Relaxed structures: P3121 IrGe4(0001) on Immm CsS(010)

3 cells of IrGe4(0001) on 2 of CsS(010), with [01-10] along [10-1]; the film is strained by −4.5% and −4.5% in the plane and +3.4% along its normal. The learned potential PET-MAD placed the film on the substrate, for up to three pairs of terminations. DFT then relaxed up to 6 Å on each side of the interface, with the rest of the substrate held and the rest of the film rigid, and the same atoms of each slab alone.

The interface (20 Cs, 60 Ge, 15 Ir and 20 S atoms), relaxed in r2SCAN+rVV10:
115
Lattice="5.1318 8.8855 0 -5.1318 8.8855 0 0 0 44.8" pbc="T T F"
S -2.558 4.446 6.945
S -2.558 13.331 6.945
Cs 0.009 2.439 7.875
Cs 0.008 6.444 7.882
Cs 0.009 11.324 7.875
Cs 0.008 15.329 7.882
S -2.561 4.436 9.065
S -2.561 13.322 9.065
S 0.001 8.881 10.457
S 0.001 17.767 10.457
Cs -2.56 6.81 11.569
Cs 2.572 6.81 11.569
Cs -2.564 10.961 11.565
Cs 2.568 10.961 11.565
S 0 0 12.574
S 0 8.886 12.574
S -2.566 4.443 14.134
S 2.566 4.443 14.134
Cs 0 2.35 15.187
Cs 0 6.535 15.187
Cs 0 11.236 15.187
Cs 0 15.421 15.187
S -2.566 4.443 16.239
S 2.566 4.443 16.239
S 0 0 17.8
S 0 8.886 17.8
Cs 2.464 11.021 18.735
Cs 2.679 6.709 18.923
Cs -2.647 6.802 18.878
Cs -2.467 11.058 18.975
S -0.008 0.171 19.888
S 0.064 8.798 19.914
S 0.373 13.377 20.366
S 2 4.404 21.858
S 1.805 13.54 21.895
Cs 3.834 10.879 22.321
Cs -0.609 6.701 22.507
Cs -0.577 15.817 22.5
Cs -0.567 11.093 22.668
S 1.125 3.977 23.678
Ge -3.757 10.138 24.469
Ge 1.786 14.006 24.62
Ge 1.795 8.297 24.667
Ge -3.078 7.706 25.377
Ge 2.058 10.829 25.405
Ge 2.089 5.064 25.473
Ir -1.693 3.927 25.955
Ir 3.388 6.995 26.012
Ir -1.833 9.844 25.959
Ge -0.287 13.895 26.149
Ge -0.31 1.927 26.223
Ge -0.23 8.046 26.247
Ge -2.042 12.073 26.886
Ge -2.049 6.119 27.068
Ge 3.003 9.153 27.115
Ge 0.262 10.658 27.094
Ge 0.306 4.675 27.173
Ge 0.293 16.561 27.18
Ge -2.809 9.559 28.124
Ge 2.323 12.522 28.081
Ge 2.348 6.613 28.158
Ir -0.079 6.776 28.514
Ir -0.096 12.691 28.497
Ir -0.09 0.848 28.558
Ge 1.008 3.028 28.913
Ge 0.995 8.998 28.9
Ge 0.999 14.877 28.916
Ge -1.706 5.333 29.83
Ge -1.706 11.255 29.803
Ge -1.672 8.141 29.856
Ge 3.433 8.286 29.868
Ge 3.444 11.126 29.852
Ge -1.668 14.054 29.862
Ge 0.763 6.01 30.756
Ge -4.369 8.971 30.756
Ge 0.763 11.933 30.756
Ir 1.836 3.814 31.188
Ir -3.296 6.776 31.188
Ir 1.836 9.738 31.188
Ge -0.606 3.647 31.626
Ge -0.606 9.57 31.626
Ge -0.606 15.494 31.626
Ge 1.44 7.663 32.523
Ge -3.692 10.625 32.523
Ge 1.44 13.587 32.523
Ge -1.229 6.134 32.552
Ge 3.903 9.096 32.552
Ge -1.229 12.058 32.552
Ge 2.067 4.957 33.458
Ge -3.065 7.919 33.458
Ge 2.067 10.88 33.458
Ir -1.685 4.004 33.836
Ir 3.446 6.966 33.836
Ir -1.685 9.928 33.836
Ge -0.314 1.998 34.315
Ge -0.314 7.922 34.315
Ge -0.314 13.845 34.315
Ge -2.267 6.078 35.245
Ge 2.865 9.04 35.245
Ge -2.267 12.002 35.245
Ge 0.315 4.652 35.269
Ge 0.315 10.576 35.269
Ge 0.315 16.499 35.269
Ge 2.365 6.693 36.309
Ge -2.767 9.655 36.309
Ge 2.365 12.616 36.309
Ir -0.148 0.838 36.415
Ir -0.148 6.762 36.415
Ir -0.148 12.685 36.415
Ge 0.815 2.956 37.166
Ge 0.815 8.879 37.166
Ge 0.815 14.803 37.166
Ge -1.814 5.736 37.856
Ge 3.318 8.698 37.856
Ge -1.814 11.66 37.856

The strained slab of P3121 IrGe4(0001) alone (60 Ge and 15 Ir atoms), relaxed in r2SCAN+rVV10:
75
Lattice="5.1318 8.8855 0 -5.1318 8.8855 0 0 0 26.88" pbc="T T F"
Ge 1.808 8.289 6.885
Ge -3.323 11.251 6.886
Ge 1.809 14.213 6.886
Ge 2.102 4.933 7.528
Ge -3.03 7.895 7.528
Ge 2.102 10.856 7.528
Ir -1.746 3.983 8.17
Ir 3.385 6.945 8.17
Ir -1.746 9.906 8.17
Ge -0.243 2.074 8.398
Ge -0.243 7.997 8.398
Ge -0.243 13.921 8.398
Ge -2.073 6.189 9.242
Ge 3.059 9.151 9.242
Ge -2.073 12.113 9.243
Ge 0.317 4.758 9.28
Ge 0.317 10.682 9.28
Ge 0.317 16.606 9.28
Ge 2.345 6.597 10.293
Ge -2.787 9.559 10.293
Ge 2.345 12.52 10.293
Ir -0.069 0.86 10.722
Ir -0.069 6.784 10.722
Ir -0.069 12.707 10.722
Ge 1.028 3.06 11.068
Ge 1.027 8.983 11.068
Ge 1.027 14.907 11.068
Ge -1.688 5.335 12.012
Ge -1.664 8.158 12.043
Ge 3.444 8.297 12.012
Ge 3.468 11.12 12.043
Ge -1.688 11.259 12.012
Ge -1.664 14.082 12.043
Ge 0.779 6.015 12.942
Ge -4.352 8.977 12.942
Ge 0.779 11.939 12.942
Ir 1.852 3.82 13.373
Ir -3.28 6.782 13.373
Ir 1.852 9.744 13.373
Ge -0.589 3.652 13.811
Ge -0.589 9.576 13.811
Ge -0.589 15.5 13.811
Ge -1.212 6.14 14.738
Ge 1.457 7.669 14.708
Ge 3.92 9.102 14.738
Ge -3.675 10.631 14.708
Ge -1.212 12.064 14.738
Ge 1.457 13.593 14.708
Ge 2.083 4.963 15.643
Ge -3.049 7.924 15.643
Ge 2.083 10.886 15.643
Ir -1.669 4.01 16.022
Ir 3.463 6.972 16.022
Ir -1.669 9.934 16.022
Ge -0.298 2.004 16.5
Ge -0.298 7.928 16.5
Ge -0.298 13.851 16.5
Ge -2.251 6.084 17.43
Ge 2.881 9.046 17.43
Ge -2.251 12.008 17.43
Ge 0.332 4.658 17.454
Ge 0.332 10.582 17.454
Ge 0.332 16.505 17.454
Ge 2.382 6.699 18.495
Ge -2.75 9.661 18.495
Ge 2.382 12.622 18.495
Ir -0.131 0.844 18.6
Ir -0.131 6.768 18.6
Ir -0.131 12.691 18.6
Ge 0.832 2.962 19.351
Ge 0.831 8.885 19.351
Ge 0.831 14.809 19.351
Ge -1.798 5.742 20.041
Ge 3.334 8.704 20.041
Ge -1.798 11.666 20.041

The interface (20 Cs, 60 Ge, 15 Ir and 20 S atoms), relaxed in r2SCAN+rVV10:
115
Lattice="5.1318 8.8855 0 -5.1318 8.8855 0 0 0 44.8" pbc="T T F"
S -2.558 4.446 6.959
S -2.558 13.331 6.959
Cs 0.009 2.439 7.889
Cs 0.008 6.444 7.896
Cs 0.009 11.324 7.889
Cs 0.008 15.329 7.896
S -2.561 4.436 9.079
S -2.561 13.322 9.079
S 0.001 8.881 10.471
S 0.001 17.767 10.471
Cs -2.56 6.81 11.583
Cs 2.572 6.81 11.583
Cs -2.564 10.961 11.578
Cs 2.568 10.961 11.578
S 0 0 12.588
S 0 8.886 12.588
S -2.566 4.443 14.148
S 2.566 4.443 14.148
Cs 0 2.35 15.2
Cs 0 6.535 15.2
Cs 0 11.236 15.2
Cs 0 15.421 15.2
S -2.566 4.443 16.253
S 2.566 4.443 16.253
S 0 0 17.813
S 0 8.886 17.813
Cs -2.56 10.943 18.818
Cs 2.56 6.787 18.855
Cs -2.558 6.73 18.981
Cs 2.574 10.991 18.958
S -0.001 8.889 19.92
S 0.007 17.723 19.915
S -2.33 13.2 21.372
S -2.473 4.324 21.861
Cs 0.177 2.21 22.466
Cs 0.005 6.803 22.595
Cs 0.131 11.131 22.636
Cs -0.179 15.624 22.607
S 2.423 4.71 23.459
S -2.183 4.24 24.035
Ge 2.547 9.244 24.825
Ge -2.705 6.631 24.918
Ge -2.675 11.719 25.135
Ir 3.407 11.465 25.682
Ge -0.116 0.401 25.792
Ge 0.936 5.503 25.898
Ir -1.712 14.016 25.903
Ge -0.168 12.073 26.082
Ir -0.904 7.041 26.476
Ge 3.344 7.493 26.642
Ge 0.536 14.863 26.64
Ge 0.416 3.04 26.763
Ge 0.884 8.786 26.779
Ge -1.662 9.73 26.807
Ge -1.909 4.74 26.95
Ge 2.596 10.766 27.84
Ge 2.678 4.819 28.128
Ge -2.569 7.678 28.149
Ir 0.137 16.863 28.238
Ir 0.188 10.841 28.288
Ir 0.214 5.029 28.4
Ge -3.871 10.201 28.509
Ge 1.272 13.137 28.638
Ge 1.323 7.179 28.741
Ge -1.467 3.538 29.608
Ge 3.742 6.536 29.638
Ge 3.685 9.334 29.617
Ge -1.463 9.456 29.639
Ge -1.398 12.176 29.694
Ge -1.391 6.276 29.823
Ge -4.091 7.155 30.517
Ge 1.022 4.163 30.589
Ge 1.032 10.105 30.559
Ir 2.069 7.912 31.004
Ir -3.063 10.874 31.004
Ir 2.069 13.836 31.004
Ge -0.372 1.821 31.442
Ge -0.372 7.744 31.442
Ge -0.372 13.668 31.442
Ge -0.971 4.331 32.347
Ge 1.68 5.846 32.346
Ge 4.161 7.293 32.347
Ge -3.452 8.808 32.346
Ge -0.971 10.255 32.347
Ge 1.68 11.77 32.346
Ge -2.824 6.085 33.272
Ge 2.308 9.047 33.272
Ge -2.824 12.008 33.272
Ir -1.448 8.118 33.658
Ir 3.684 11.08 33.658
Ir -1.448 14.041 33.658
Ge -0.069 0.203 34.12
Ge -0.069 6.127 34.12
Ge -0.069 12.051 34.12
Ge 0.564 2.848 35.113
Ge -1.951 4.265 35.058
Ge 3.181 7.227 35.058
Ge 0.564 8.771 35.113
Ge -1.951 10.189 35.058
Ge 0.564 14.695 35.113
Ge 2.52 4.82 35.979
Ge -2.612 7.782 35.979
Ge 2.52 10.744 35.979
Ir 0.068 4.997 36.25
Ir 0.068 10.921 36.25
Ir 0.068 16.845 36.25
Ge 1.198 7.111 37.011
Ge -3.934 10.073 37.011
Ge 1.198 13.035 37.011
Ge -1.481 3.864 37.828
Ge 3.651 6.825 37.828
Ge -1.481 9.787 37.828
Ge -1.23 6.756 37.905
Ge 3.902 9.718 37.905
Ge -1.23 12.68 37.905

The strained slab of P3121 IrGe4(0001) alone (60 Ge and 15 Ir atoms), relaxed in r2SCAN+rVV10:
75
Lattice="5.1318 8.8855 0 -5.1318 8.8855 0 0 0 26.88" pbc="T T F"
Ge 1.316 3.137 6.863
Ge -3.057 6.688 6.871
Ge 2.616 9.425 7.191
Ge 0.824 5.544 7.776
Ge -2.117 9.166 7.787
Ir -0.954 2.287 7.89
Ge -4.848 8.963 8.045
Ir -1.876 13.827 7.982
Ir -1.011 6.991 8.325
Ge -0.965 11.61 8.435
Ge 3.311 7.38 8.626
Ge -1.722 4.55 8.723
Ge 0.399 14.687 8.722
Ge 0.702 8.759 8.966
Ge 0.811 2.909 9.403
Ge 2.671 10.756 9.807
Ge -2.553 7.782 10.072
Ge 2.59 4.833 10.238
Ir 0.119 16.73 10.344
Ir 0.239 10.857 10.385
Ir 0.152 5.065 10.472
Ge 1.319 13.096 10.587
Ge 1.289 7.215 10.835
Ge -3.923 9.991 10.963
Ge -1.414 9.455 11.627
Ge -1.495 3.548 11.657
Ge 3.67 9.33 11.677
Ge -1.449 6.355 11.844
Ge 3.703 6.508 11.754
Ge -1.37 12.181 11.771
Ge -4.096 7.114 12.622
Ge 0.99 4.165 12.689
Ge 1.065 10.112 12.652
Ir 2.088 7.909 13.097
Ir -3.044 10.871 13.097
Ir 2.088 13.832 13.097
Ge -0.354 1.817 13.535
Ge -0.354 7.741 13.535
Ge -0.354 13.665 13.535
Ge -0.953 4.328 14.44
Ge 1.698 5.843 14.439
Ge 4.179 7.29 14.44
Ge -3.434 8.805 14.439
Ge -0.953 10.251 14.44
Ge 1.698 11.767 14.439
Ge -2.806 6.081 15.364
Ge 2.326 9.043 15.364
Ge -2.806 12.005 15.364
Ir -1.43 8.114 15.751
Ir 3.702 11.076 15.751
Ir -1.43 14.038 15.751
Ge -0.051 0.2 16.212
Ge -0.051 6.124 16.212
Ge -0.051 12.047 16.212
Ge 0.582 2.844 17.206
Ge -1.933 4.261 17.151
Ge 3.199 7.223 17.151
Ge 0.582 8.768 17.206
Ge -1.933 10.185 17.151
Ge 0.582 14.692 17.206
Ge 2.539 4.817 18.072
Ge -2.593 7.779 18.072
Ge 2.539 10.741 18.072
Ir 0.087 4.994 18.343
Ir 0.087 10.918 18.343
Ir 0.087 16.841 18.343
Ge 1.216 7.107 19.104
Ge -3.916 10.069 19.104
Ge 1.216 13.031 19.104
Ge -1.462 3.86 19.921
Ge 3.67 6.822 19.921
Ge -1.462 9.784 19.921
Ge -1.211 6.753 19.997
Ge 3.921 9.715 19.997
Ge -1.211 12.676 19.997

The interface (20 Cs, 60 Ge, 15 Ir and 20 S atoms), relaxed in r2SCAN+rVV10:
115
Lattice="5.1318 8.8855 0 -5.1318 8.8855 0 0 0 44.8" pbc="T T F"
S -2.558 4.446 6.894
S -2.558 13.331 6.894
Cs 0.009 2.439 7.824
Cs 0.008 6.444 7.831
Cs 0.009 11.324 7.824
Cs 0.008 15.329 7.831
S -2.561 4.436 9.014
S -2.561 13.322 9.014
S 0.001 8.881 10.406
S 0.001 17.767 10.406
Cs -2.56 6.81 11.518
Cs 2.572 6.81 11.518
Cs -2.564 10.961 11.514
Cs 2.568 10.961 11.514
S 0 0 12.523
S 0 8.886 12.523
S -2.566 4.443 14.083
S 2.566 4.443 14.083
Cs 0 2.35 15.136
Cs 0 6.535 15.136
Cs 0 11.236 15.136
Cs 0 15.421 15.136
S -2.566 4.443 16.189
S 2.566 4.443 16.189
S 0 0 17.749
S 0 8.886 17.749
Cs -2.581 10.988 18.796
Cs 2.597 10.982 18.785
Cs -2.547 6.76 18.888
Cs 2.527 6.765 18.879
S 0.007 8.98 19.849
S 0.003 17.743 19.856
S -2.028 4.26 21.411
S -2.218 13.175 21.538
Cs 0.445 2.09 22.559
Cs -0.42 7.297 22.646
Cs 0.394 11.267 22.597
Cs -0.467 15.932 22.724
S -2.857 5.142 23.123
S 1.979 5.04 23.252
Ge -1.37 4.543 24.936
Ge 2.834 10.995 25.143
Ge 2.373 8.132 25.279
Ge -1.897 10.245 25.271
Ge 2.228 4.145 25.422
Ge -3.059 7.072 25.518
Ge -0.103 8.471 26.051
Ge 0.053 14.351 26.118
Ge 0.221 2.57 26.205
Ir -1.026 6.263 26.658
Ir 4.105 9.377 26.665
Ir -0.986 12.175 26.663
Ge 1.467 6.165 26.813
Ge -3.625 9.149 26.895
Ge 1.466 12.07 26.967
Ge -3.118 5.585 27.865
Ge 2.028 8.606 27.907
Ge -0.636 16.112 27.859
Ge -0.565 4.244 28.015
Ge -0.543 10.116 27.977
Ge -2.984 11.52 28.014
Ge -1.22 7.444 28.816
Ge 3.916 10.456 28.85
Ge -1.179 13.446 28.787
Ir 2.529 6.516 29.27
Ir -2.584 9.435 29.319
Ir 2.537 12.44 29.309
Ge 1.21 4.494 29.714
Ge -3.951 7.412 29.653
Ge 1.19 10.423 29.727
Ge 0.547 1.279 30.619
Ge -2.091 5.665 30.62
Ge 0.547 7.202 30.619
Ge 3.04 8.627 30.62
Ge -2.091 11.589 30.62
Ge 0.547 13.126 30.619
Ge -1.507 3.177 31.524
Ge -1.507 9.101 31.524
Ge -1.507 15.025 31.524
Ir 0.933 3.343 31.957
Ir 0.933 9.267 31.957
Ir 0.933 15.191 31.957
Ge -0.138 5.544 32.395
Ge -0.138 11.468 32.395
Ge -0.138 17.391 32.395
Ge 2.538 4.719 33.308
Ge -2.593 7.681 33.308
Ge 2.538 10.643 33.308
Ge -2.608 4.864 33.351
Ge 2.523 7.825 33.351
Ge -2.608 10.787 33.351
Ge 0.117 2.553 34.236
Ge 0.117 8.477 34.236
Ge 0.117 14.401 34.236
Ir -0.989 6.295 34.602
Ir 4.143 9.257 34.602
Ir -0.989 12.218 34.602
Ge 1.456 6.133 35.077
Ge -3.676 9.095 35.077
Ge 1.456 12.056 35.077
Ge -0.46 4.242 36.002
Ge -0.46 10.165 36.002
Ge -0.46 16.089 36.002
Ge -2.974 5.744 36.283
Ge 2.158 8.706 36.283
Ge -2.974 11.668 36.283
Ge -1.116 7.425 36.971
Ge 4.016 10.386 36.971
Ge -1.116 13.348 36.971
Ir 2.6 6.476 37.116
Ir -2.532 9.438 37.116
Ir 2.6 12.4 37.116
Ge 1.214 4.621 37.905
Ge -3.918 7.583 37.905
Ge 1.214 10.545 37.905

The strained slab of P3121 IrGe4(0001) alone (60 Ge and 15 Ir atoms), relaxed in r2SCAN+rVV10:
75
Lattice="5.1318 8.8855 0 -5.1318 8.8855 0 0 0 25.92" pbc="T T F"
Ge 2.74 5.097 6.549
Ge -2.392 8.059 6.549
Ge 2.74 11.02 6.549
Ge -2.756 5.427 6.597
Ge 2.376 8.387 6.597
Ge -2.756 11.35 6.597
Ge -0.033 2.528 7.474
Ge -0.033 8.451 7.474
Ge -0.033 14.375 7.474
Ir -1.055 6.302 8.206
Ir 4.077 9.264 8.206
Ir -1.055 12.226 8.206
Ge 1.396 6.123 8.449
Ge -3.736 9.085 8.449
Ge 1.396 12.047 8.449
Ge -0.583 4.181 9.384
Ge -3.115 5.573 9.397
Ge 2.017 8.535 9.397
Ge -0.583 10.105 9.384
Ge -3.115 11.497 9.397
Ge -0.583 16.028 9.384
Ge -1.229 7.452 10.339
Ge 3.903 10.414 10.339
Ge -1.229 13.376 10.339
Ir 2.544 6.487 10.782
Ir -2.588 9.449 10.782
Ir 2.544 12.411 10.782
Ge 1.156 4.464 11.166
Ge -3.976 7.426 11.166
Ge 1.156 10.388 11.166
Ge 0.544 1.263 12.1
Ge -2.094 5.65 12.101
Ge 0.544 7.187 12.1
Ge 3.038 8.612 12.101
Ge -2.094 11.574 12.101
Ge 0.544 13.111 12.1
Ge -1.51 3.162 13.005
Ge -1.51 9.086 13.005
Ge -1.51 15.01 13.005
Ir 0.931 3.328 13.438
Ir 0.931 9.252 13.438
Ir 0.931 15.175 13.438
Ge -0.14 5.529 13.876
Ge -0.14 11.452 13.876
Ge -0.14 17.376 13.876
Ge 2.536 4.704 14.789
Ge -2.611 4.848 14.832
Ge -2.596 7.666 14.789
Ge 2.521 7.81 14.832
Ge 2.536 10.627 14.789
Ge -2.611 10.772 14.832
Ge 0.115 2.538 15.717
Ge 0.115 8.461 15.717
Ge 0.115 14.385 15.717
Ir -0.992 6.279 16.084
Ir 4.14 9.241 16.084
Ir -0.992 12.203 16.084
Ge 1.453 6.117 16.558
Ge -3.678 9.079 16.558
Ge 1.453 12.041 16.558
Ge -0.462 4.226 17.483
Ge -0.462 10.15 17.483
Ge -0.462 16.074 17.483
Ge -2.976 5.729 17.765
Ge 2.156 8.691 17.765
Ge -2.976 11.653 17.765
Ge -1.118 7.409 18.452
Ge 4.014 10.371 18.452
Ge -1.118 13.333 18.452
Ir 2.598 6.461 18.597
Ir -2.534 9.422 18.597
Ir 2.598 12.384 18.597
Ge 1.212 4.606 19.386
Ge -3.92 7.568 19.386
Ge 1.212 10.53 19.386
